Relaxed surfaces of BaBiO3 (C2/m)

Miller indices refer to the conventional cell with roughly a = 10.6 Å, b = 6.1 Å, c = 6.2 Å, beta = 125.4°. A slab's termination, or an adsorbate's site, needn't be the most stable one. Unless it was free, the lattice is the bulk crystal's, which may come from another functional.

A (110) slab (12 Ba, 12 Bi and 36 O atoms), relaxed in r2SCAN:
60
Lattice="6.2071 0 0 0.0535 10.6389 0 0 0 30.8555" pbc="T T F"
Bi 3.152 1.661 8.025
O 5 1.96 8.813
O 2.246 3.162 9.091
O 5.833 5.333 9.239
Ba 3.255 5.699 9.271
O 4.68 8.261 9.437
O 2.657 0.212 9.478
O 1.675 7.954 9.477
Ba 6.248 10.303 9.466
Bi 0.134 3.579 10.119
Bi 3.108 8.925 10.523
Ba 6.236 6.991 11.423
O 1.589 4.721 11.529
O 0.27 1.553 11.686
Ba 3.126 1.884 11.72
O 4.561 4.273 11.764
O 3.445 7.138 11.792
O 4.453 10.044 11.752
O 1.473 9.445 11.865
Bi 3.105 5.304 12.906
Bi 6.182 0.015 13.011
O 2.694 3.521 14.026
O 1.663 6.339 14.047
O 4.789 1.194 14.094
Ba 6.175 3.584 14.076
Ba 3.081 8.827 14.164
O 5.839 8.976 14.158
O 1.564 0.586 14.288
O 4.607 5.852 14.297
Bi 6.196 7.075 15.403
Bi 3.088 1.828 15.453
O 4.677 3.051 16.559
O 1.512 8.317 16.567
Ba 6.203 0.076 16.692
O 3.498 10.566 16.698
O 1.414 2.564 16.809
Ba 3.109 5.319 16.779
O 0.383 5.382 16.829
O 4.495 7.709 16.762
Bi 3.102 8.888 17.844
Bi 6.179 3.599 17.95
O 1.657 10.097 18.991
O 5.839 1.765 19.064
O 4.723 4.63 19.092
Ba 6.158 7.019 19.135
O 4.884 9.498 19.103
O 2.806 7.35 19.169
O 1.488 4.182 19.326
Ba 3.047 1.912 19.433
Bi 6.229 10.617 20.332
Bi 2.943 5.324 20.736
O 4.604 0.642 21.419
O 1.401 0.949 21.378
O 0.42 8.691 21.377
Ba 3.089 9.239 21.389
Ba 6.029 3.204 21.584
O 3.451 3.569 21.617
O 0.83 5.741 21.764
O 4.284 6.943 22.042
Bi 6.132 7.242 22.831
